Relaxed point defects in LiTaO3 (R3c)

Each is one defect in a periodic cell, named by the atoms that it adds and removes. Nearby atoms may have rearranged, and its site needn't be the most stable one. Unless it was free, the lattice is the bulk crystal's, which may come from another functional.

Hf in place of one Ta atom (HfLi16O48Ta15, charge +1), loosely relaxed in r2SCAN:
80
Lattice="-5.1368 -8.8972 0 -10.2736 0 0 -5.1368 -2.9657 -9.2009" pbc="T T T"
Li -10.231 -3.036 -9.152
Li -12.822 -7.367 -9.144
Li -7.715 -7.406 -9.132
Ta -17.766 -10.354 -8.57
Ta -12.849 -10.346 -8.471
Ta -15.437 -5.949 -8.489
Ta -10.269 -5.947 -8.467
O -14.825 -4.411 -7.585
O -6.772 -2.858 -7.587
O -11.714 -2.829 -7.595
O -14.461 -10.576 -7.494
O -17.283 -8.843 -7.509
O -12.194 -8.834 -7.484
O -14.424 -7.256 -7.509
O -9.284 -7.278 -7.507
O -11.942 -6.124 -7.535
O -6.825 -6.145 -7.54
O -9.625 -4.423 -7.502
O -9.038 -10.674 -7.153
Li -12.895 -4.366 -6.986
Li -7.8 -4.531 -6.915
Li -15.383 -8.889 -6.807
Li -10.285 -8.849 -6.721
Ta -12.857 -7.364 -6.187
Ta -7.706 -7.412 -6.167
Ta -10.27 -2.974 -6.165
Hf -5.387 -3.029 -6.197
O -13.679 -2.531 -5.939
O -13.517 -5.749 -5.261
O -16.011 -10.319 -5.222
O -11.02 -10.263 -5.191
O -13.854 -8.671 -5.199
O -8.749 -8.686 -5.202
O -16.346 -7.619 -5.192
O -11.238 -7.563 -5.193
O -8.356 -5.884 -5.211
O -11.336 -4.252 -5.193
O -8.606 -3.196 -5.219
O -6.123 -4.436 -5.08
Li -7.659 -10.267 -4.599
Li -10.207 -5.979 -4.604
Li -12.892 -10.351 -4.529
Li -15.388 -5.981 -4.52
Ta -15.409 -8.89 -3.868
Ta -10.333 -8.929 -3.883
Ta -7.685 -4.466 -3.863
Ta -12.77 -4.597 -3.785
O -12.285 -2.92 -3.027
O -11.954 -9.095 -2.872
O -6.8 -9.12 -2.941
O -9.649 -7.357 -2.925
O -14.769 -7.342 -2.913
O -9.411 -4.662 -2.942
O -4.205 -4.656 -2.922
O -7.087 -2.931 -2.892
O -9.279 -1.305 -2.896
O -4.178 -1.337 -2.923
O -11.889 -5.881 -2.831
O -6.752 -5.792 -2.814
Li -12.896 -7.506 -2.255
Li -7.73 -7.478 -2.321
Li -10.31 -2.932 -2.271
Li -5.153 -2.988 -2.228
Ta -10.165 -5.916 -1.595
Ta -5.162 -5.949 -1.551
Ta -7.712 -1.497 -1.55
Ta -2.614 -1.485 -1.602
O -8.341 -8.831 -0.652
O -11.223 -1.765 -0.697
O -13.485 -8.852 -0.561
O -11.174 -7.295 -0.613
O -6.085 -7.282 -0.555
O -8.565 -6.104 -0.609
O -10.942 -4.456 -0.631
O -5.775 -4.409 -0.606
O -8.728 -2.828 -0.623
O -3.589 -2.813 -0.621
O -6.062 -1.712 -0.609
O -13.782 -6.192 -0.525
Li -10.301 -0.126 -0.056

Hf in place of one Ta atom (HfLi16O48Ta15, charge +3), loosely relaxed in r2SCAN:
80
Lattice="-5.1368 -8.8972 0 -10.2736 0 0 -5.1368 -2.9657 -9.2009" pbc="T T T"
Li -12.829 -7.377 -9.116
Li -7.691 -7.283 -9.101
Ta -17.847 -10.174 -8.78
Ta -12.912 -10.362 -8.454
Ta -15.409 -5.968 -8.473
Ta -10.305 -5.959 -8.478
O -14.573 -10.619 -7.515
O -17.323 -8.838 -7.525
O -14.424 -7.275 -7.477
O -9.277 -7.216 -7.484
O -11.958 -6.22 -7.543
O -6.801 -6.136 -7.533
O -14.756 -4.42 -7.544
O -9.83 -4.334 -7.498
O -6.88 -2.911 -7.516
O -12.214 -8.908 -7.43
O -9.168 -10.562 -7.338
O -12.286 -2.779 -7.231
Li -12.9 -4.665 -6.97
Li -7.894 -4.583 -6.961
Li -15.433 -8.898 -6.829
Li -10.284 -8.809 -6.712
O -13.369 -2.271 -6.361
Hf -5.406 -3.074 -6.296
Ta -12.854 -7.429 -6.157
Ta -7.681 -7.402 -6.159
Ta -10.23 -2.962 -6.067
O -16.051 -10.306 -5.201
O -10.849 -10.342 -5.19
O -13.841 -8.721 -5.16
O -8.708 -8.681 -5.186
O -16.326 -7.612 -5.19
O -11.22 -7.616 -5.185
O -13.47 -5.778 -5.242
O -8.353 -5.845 -5.235
O -8.62 -3.158 -5.163
O -6.116 -4.404 -5.074
O -11.35 -4.239 -5.149
Li -10.208 -6.007 -4.662
Li -15.35 -5.97 -4.568
Li -7.61 -10.172 -4.454
Li -7.649 -1.45 -4.494
Ta -15.402 -8.891 -3.856
Ta -10.279 -8.949 -3.877
Ta -7.658 -4.476 -3.865
Ta -12.756 -4.637 -3.726
O -12.271 -2.948 -2.975
O -11.927 -9.156 -2.921
O -6.786 -9.13 -2.92
O -9.639 -7.375 -2.892
O -14.781 -7.342 -2.888
O -9.389 -4.662 -2.924
O -4.225 -4.661 -2.944
O -7.088 -2.941 -2.88
O -9.287 -1.3 -2.859
O -4.123 -1.345 -2.905
O -11.881 -5.925 -2.778
O -6.779 -5.828 -2.809
Li -12.898 -7.575 -2.476
Li -7.75 -7.529 -2.286
Li -5.137 -2.975 -2.275
Li -10.291 -2.934 -2.255
Ta -10.134 -5.893 -1.615
Ta -5.241 -5.945 -1.586
Ta -7.707 -1.504 -1.555
Ta -2.573 -1.507 -1.577
O -8.297 -8.821 -0.65
O -11.19 -1.766 -0.662
O -13.448 -8.791 -0.612
O -8.564 -6.116 -0.581
O -13.752 -6.047 -0.602
O -10.917 -4.466 -0.602
O -5.785 -4.391 -0.621
O -8.709 -2.821 -0.598
O -3.59 -2.77 -0.564
O -6.072 -1.684 -0.592
O -11.122 -7.336 -0.546
O -6.059 -7.256 -0.481
Li -10.254 -0.106 -0.219
Li -4.998 -0.116 -0.079

Hf in place of one Ta atom (HfLi16O48Ta15, charge +2, atomic moments summing to 0.9 μB), loosely relaxed in r2SCAN:
80
Lattice="-5.1368 -8.8972 0 -10.2736 0 0 -5.1368 -2.9657 -9.2009" pbc="T T T"
Li -10.192 -3.072 -9.156
Li -12.81 -7.367 -9.132
Li -7.711 -7.399 -9.13
Ta -17.706 -10.332 -8.636
Ta -12.883 -10.342 -8.48
Ta -10.263 -5.962 -8.474
Ta -15.427 -5.94 -8.475
O -6.862 -2.899 -7.564
O -14.508 -10.589 -7.515
O -17.297 -8.859 -7.507
O -12.215 -8.867 -7.463
O -9.266 -7.271 -7.502
O -14.426 -7.246 -7.489
O -11.933 -6.181 -7.539
O -6.808 -6.139 -7.523
O -14.785 -4.384 -7.545
O -9.672 -4.417 -7.498
O -11.815 -2.836 -7.54
O -9.17 -10.578 -7.249
Li -12.831 -4.489 -7.091
Li -7.859 -4.561 -6.915
Li -15.391 -8.893 -6.799
Li -10.331 -8.773 -6.716
Ta -12.867 -7.379 -6.171
Ta -7.694 -7.409 -6.161
Hf -5.467 -3.066 -6.239
Ta -10.28 -2.969 -6.155
O -13.743 -2.233 -6.098
O -16.024 -10.318 -5.213
O -10.962 -10.296 -5.191
O -13.85 -8.699 -5.19
O -8.734 -8.689 -5.192
O -16.337 -7.625 -5.19
O -11.234 -7.589 -5.191
O -8.358 -5.885 -5.208
O -13.506 -5.765 -5.244
O -11.375 -4.242 -5.195
O -8.628 -3.203 -5.206
O -6.134 -4.441 -5.072
Li -10.214 -5.98 -4.637
Li -7.602 -10.19 -4.509
Li -15.384 -5.983 -4.51
Li -7.735 -1.47 -4.511
Ta -15.394 -8.894 -3.863
Ta -10.316 -8.925 -3.869
Ta -7.674 -4.476 -3.855
Ta -12.761 -4.622 -3.754
O -12.28 -2.931 -3.011
O -11.942 -9.107 -2.879
O -6.786 -9.134 -2.932
O -9.637 -7.358 -2.918
O -14.774 -7.35 -2.902
O -4.208 -4.669 -2.921
O -9.411 -4.647 -2.941
O -7.087 -2.933 -2.888
O -9.271 -1.307 -2.881
O -4.156 -1.344 -2.925
O -11.875 -5.898 -2.804
O -6.752 -5.8 -2.805
Li -12.906 -7.518 -2.295
Li -7.719 -7.494 -2.323
Li -10.305 -2.916 -2.275
Li -5.145 -2.997 -2.247
Ta -10.139 -5.875 -1.62
Ta -2.604 -1.493 -1.592
Ta -5.159 -5.962 -1.539
Ta -7.7 -1.501 -1.548
O -8.339 -8.832 -0.659
O -11.212 -1.76 -0.673
O -13.465 -8.839 -0.562
O -11.125 -7.311 -0.615
O -8.564 -6.097 -0.604
O -10.92 -4.454 -0.604
O -5.771 -4.415 -0.607
O -8.719 -2.814 -0.597
O -3.581 -2.817 -0.611
O -6.057 -1.715 -0.601
O -6.079 -7.285 -0.519
O -13.757 -6.191 -0.545
Li -10.275 -0.111 -0.152

Hf in place of one Ta atom (HfLi38O114Ta37, charge -1), loosely relaxed in r2SCAN:
190
Lattice="7.7052 10.3801 4.6005 12.842 -1.4829 -4.6005 -5.1368 11.8629 -4.6005" pbc="T T T"
Li 7.705 10.382 -9.14
O 8.391 8.924 -7.559
O 6.1 10.515 -7.559
O 8.623 11.701 -7.561
Li 5.148 8.891 -6.856
Li 10.274 8.914 -6.854
Li 7.695 13.342 -6.848
Ta 10.27 5.939 -6.177
Ta 2.574 10.382 -6.178
Hf 7.705 10.381 -6.186
Ta 10.27 14.825 -6.178
O 12.199 3.013 -5.225
O 9.269 4.606 -5.226
O 6.776 5.725 -5.223
O 11.92 5.723 -5.223
O 4.463 7.45 -5.217
O 9.626 7.453 -5.211
O 6.658 8.988 -5.193
O 11.864 9.04 -5.217
O 1.561 9.059 -5.225
O -0.924 10.175 -5.222
O 4.206 10.183 -5.209
O 9.434 10.173 -5.191
O 1.922 11.915 -5.226
O 12.202 11.906 -5.227
O 7.023 11.984 -5.193
O 4.136 13.513 -5.225
O 9.28 13.509 -5.212
O 11.923 14.624 -5.224
O 6.785 14.654 -5.215
O 9.632 16.362 -5.226
O 11.839 17.957 -5.225
Li 10.275 2.966 -4.563
Li 2.562 7.42 -4.556
Li 7.695 7.418 -4.566
Li 12.843 7.409 -4.556
Li -0.001 11.865 -4.563
Li 5.143 11.872 -4.568
Li 10.276 11.855 -4.586
Li 7.712 16.317 -4.556
Li 12.844 16.316 -4.563
Ta 10.275 -0.008 -3.874
Ta 7.705 4.453 -3.881
Ta 12.851 4.451 -3.883
Ta -0.004 8.89 -3.883
Ta 5.171 8.897 -3.895
Ta 10.258 8.93 -3.895
Ta 2.571 13.347 -3.881
Ta 7.686 13.318 -3.894
Ta 12.839 13.345 -3.881
Ta -2.578 13.35 -3.874
Ta 10.268 17.803 -3.883
Ta 15.418 17.802 -3.874
O 8.616 -0.201 -2.928
O 5.788 1.533 -2.922
O 10.914 1.533 -2.924
O 3.573 3.124 -2.925
O 8.706 3.129 -2.924
O 13.846 3.124 -2.921
O 6.057 4.244 -2.926
O 11.195 4.244 -2.929
O 3.214 5.972 -2.917
O 8.35 5.981 -2.921
O 13.494 5.978 -2.924
O 0.998 7.569 -2.924
O 6.127 7.563 -2.895
O 11.288 7.578 -2.927
O -1.652 8.689 -2.923
O 3.485 8.677 -2.929
O 8.629 8.692 -2.91
O 13.768 8.695 -2.918
O 0.647 10.426 -2.928
O 5.781 10.425 -2.908
O 10.935 10.423 -2.894
O 16.056 10.431 -2.925
O -1.562 12.026 -2.923
O 3.571 12.023 -2.92
O 8.703 12.026 -2.906
O 13.842 12.021 -2.924
O 0.924 13.138 -2.925
O 11.193 13.139 -2.922
O 16.326 13.143 -2.923
O 6.052 13.155 -2.897
O -1.913 14.882 -2.926
O 3.216 14.876 -2.924
O 8.341 14.885 -2.927
O 13.485 14.873 -2.924
O 1.001 16.466 -2.922
O 6.132 16.475 -2.917
O 11.273 16.471 -2.928
O 16.412 16.461 -2.926
O 3.486 17.586 -2.927
O 8.623 17.594 -2.925
O 13.763 17.583 -2.925
O 10.92 19.329 -2.922
Li 7.709 1.488 -2.262
Li 0.001 5.931 -2.263
Li 5.136 5.927 -2.255
Li 10.278 5.942 -2.272
Li 15.412 5.933 -2.263
Li 2.575 10.372 -2.272
Li 7.707 10.38 -2.259
Li 12.848 10.382 -2.255
Li 0.003 14.824 -2.262
Li 5.134 14.834 -2.255
Li 10.263 14.828 -2.272
Li 15.406 14.83 -2.262
Li 7.705 19.279 -2.263
Ta 0.003 2.966 -1.578
Ta 5.136 2.965 -1.578
Ta 10.283 2.972 -1.579
Ta 2.58 7.429 -1.591
Ta 7.703 7.415 -1.579
Ta 12.824 7.419 -1.591
Ta 17.978 7.42 -1.577
Ta 0 11.853 -1.579
Ta 5.136 11.867 -1.579
Ta 10.275 11.864 -1.58
Ta 15.412 11.866 -1.578
Ta 2.566 16.315 -1.578
Ta 7.71 16.296 -1.592
Ta 12.833 16.319 -1.579
Ta 5.133 20.759 -1.577
O 1.927 0.049 -0.626
O 4.137 1.641 -0.63
O 1.661 2.768 -0.636
O 6.786 2.763 -0.62
O 4.493 4.5 -0.625
O 9.624 4.503 -0.629
O 1.564 6.095 -0.627
O 6.707 6.088 -0.614
O 11.837 6.089 -0.623
O 4.217 7.207 -0.617
O 9.353 7.21 -0.618
O 14.485 7.207 -0.625
O 1.921 8.948 -0.623
O 7.061 8.946 -0.618
O 12.198 8.949 -0.619
O 17.32 8.955 -0.639
O 4.134 10.539 -0.62
O 9.271 10.542 -0.617
O 14.404 10.54 -0.625
O 19.542 10.543 -0.627
O 1.653 11.659 -0.626
O 6.782 11.658 -0.615
O 11.92 11.665 -0.612
O 17.056 11.662 -0.628
O 4.485 13.392 -0.614
O 9.628 13.395 -0.62
O 14.762 13.396 -0.623
O 1.565 14.986 -0.623
O 6.698 14.988 -0.619
O 11.836 14.983 -0.628
O 4.216 16.104 -0.622
O 9.354 16.107 -0.621
O 1.919 17.841 -0.63
O 7.064 17.842 -0.627
O 4.133 19.421 -0.638
O 1.645 20.551 -0.624
Li 7.707 4.449 0.039
Li 2.572 4.457 0.035
Li 5.138 8.899 0.037
Li 10.275 8.901 0.037
Li 15.404 8.899 0.034
Li 2.566 13.348 0.039
Li 7.705 13.348 0.037
Li 12.843 13.351 0.039
Li 5.141 17.791 0.034
Ta 5.138 5.933 0.723
Ta 10.274 5.933 0.719
Ta 2.568 10.382 0.719
Ta 7.705 10.382 0.722
Ta 12.842 10.383 0.723
Ta 5.136 14.83 0.723
Ta 10.274 14.83 0.719
O 3.489 5.726 1.679
O 5.783 7.464 1.678
O 10.92 7.467 1.674
O 3.574 9.054 1.674
O 8.705 9.055 1.679
O 13.843 9.058 1.681
O 6.056 10.176 1.678
O 11.192 10.173 1.677
O 8.354 11.91 1.679
O 6.14 13.505 1.678
O 8.621 14.621 1.672
O 5.783 16.359 1.68
Li 7.704 7.412 2.339
Li 5.136 11.867 2.339
Li 10.278 11.864 2.339
